Relaxed surfaces of BiScO4 (P2/c)

Miller indices refer to the conventional cell with roughly a = 4.9 Å, b = 5.8 Å, c = 5.3 Å, beta = 91.3°. A slab's termination, or an adsorbate's site, needn't be the most stable one. Unless it was free, the lattice is the bulk crystal's, which may come from another functional.

A (11-1) slab (16 Bi, 64 O and 16 Sc atoms), relaxed in r2SCAN+rVV10:
96
Lattice="7.1388 0 0 0.5847 13.654 0 0 0 27.778" pbc="T T F"
O 0.697 2.491 7.936
O 4.33 9.536 7.927
O 3.336 8.664 8.18
O 6.807 1.699 8.284
O 1.674 12.854 8.501
O 5.251 6.535 8.562
Bi 1.609 10.563 8.735
Bi 4.945 3.42 8.864
O 1.21 6.196 8.93
O 4.979 12.842 8.875
O 3.214 4.651 9.166
Sc 3.288 6.719 9.154
Sc 6.936 13.376 9.155
Bi 2.702 0.499 9.257
O 6.941 11.325 9.426
Sc 1.292 4.063 9.581
Sc 5.014 10.825 9.605
Bi 6.753 7.293 9.669
O 6.429 4.3 10
O 3.054 10.954 10.124
O 4.426 1.936 10.27
O 1.431 2.156 10.333
O 0.999 8.719 10.271
O 5.28 8.825 10.287
O 6.601 0.063 11.114
O 3.395 6.904 11.137
O 2.97 13.54 11.303
O 1.361 4.656 11.551
O 6.283 6.689 11.58
O 5.155 11.383 11.619
O 4.428 4.183 12.107
Sc 6.459 4.651 12.061
Sc 3.135 11.602 12.081
Bi 0.988 1.349 12.155
Bi 4.811 8.234 12.24
O 1.132 11.015 12.153
Sc 4.501 2.062 12.385
O 6.521 2.603 12.506
Sc 1.21 8.953 12.505
O 3.217 9.467 12.544
Bi 2.919 5.453 12.61
Bi 6.731 12.266 12.58
O 2.568 2.211 13.139
O 4.727 0.107 13.22
O 6.391 9.083 13.186
O 1.51 6.978 13.254
O 4.327 6.727 13.632
O 1.085 13.52 13.57
O 6.682 4.97 14.114
O 3.369 11.831 14.176
O 2.36 4.719 14.492
O 6.282 11.59 14.526
O 4.617 2.614 14.56
O 1.302 9.486 14.607
Bi 0.951 6.245 15.136
O 0.653 2.23 15.202
Sc 2.66 2.745 15.241
O 4.487 9.095 15.24
Bi 4.862 13.085 15.167
Sc 6.508 9.635 15.361
Bi 6.198 3.464 15.506
O 2.738 0.682 15.593
O 6.581 7.514 15.639
Bi 2.882 10.349 15.591
Sc 0.735 0.095 15.665
Sc 4.55 7.046 15.685
O 5.854 0.314 16.127
O 4.726 5.008 16.167
O 2.509 7.041 16.195
O 1.485 11.811 16.444
O 0.475 4.793 16.609
O 4.408 11.634 16.632
O 2.439 9.541 17.413
O 5.729 2.872 17.459
O 2.871 2.978 17.475
O 6.583 9.761 17.476
O 0.817 0.743 17.623
O 4.58 7.397 17.746
Sc 5.995 0.872 18.141
Bi 4.256 4.405 18.078
Sc 2.578 7.634 18.165
O 4.068 0.372 18.32
Bi 1.169 11.198 18.489
Sc 0.582 4.978 18.592
O 0.656 7.046 18.58
Sc 4.658 11.975 18.592
O 2.66 5.501 18.816
Bi 6.064 8.277 18.883
O 6.615 12.509 18.871
Bi 2.261 1.134 19.011
O 5.758 5.162 19.184
O 2.78 12.498 19.246
O 4.202 9.998 19.463
O 0.534 3.033 19.566
O 6.679 2.162 19.819
O 3.173 9.206 19.81

A (010) slab (4 Bi, 16 O and 4 Sc atoms), relaxed in r2SCAN+rVV10:
24
Lattice="4.896 0 0 -0.1178 5.3038 0 0 0 25.2789" pbc="T T F"
O 3.599 2.863 7.466
O 1.121 5.093 7.466
Sc 2.419 1.326 8.064
Bi -0.088 3.978 8.65
O 3.721 0.346 9.198
O 1.116 2.306 9.198
O 3.719 3.026 10.346
O 1 4.93 10.346
Bi -0.029 1.326 10.809
Sc 2.36 3.978 11.647
O 3.553 0.409 12.071
O 1.285 2.243 12.071
O 3.494 3.061 13.207
O 1.226 4.895 13.207
Sc 2.419 1.326 13.632
Bi -0.088 3.978 14.47
O 3.778 0.374 14.933
O 1.059 2.278 14.933
O 3.662 2.998 16.081
O 1.057 4.958 16.081
Bi -0.029 1.326 16.629
Sc 2.36 3.978 17.215
O 3.658 0.211 17.813
O 1.179 2.441 17.813
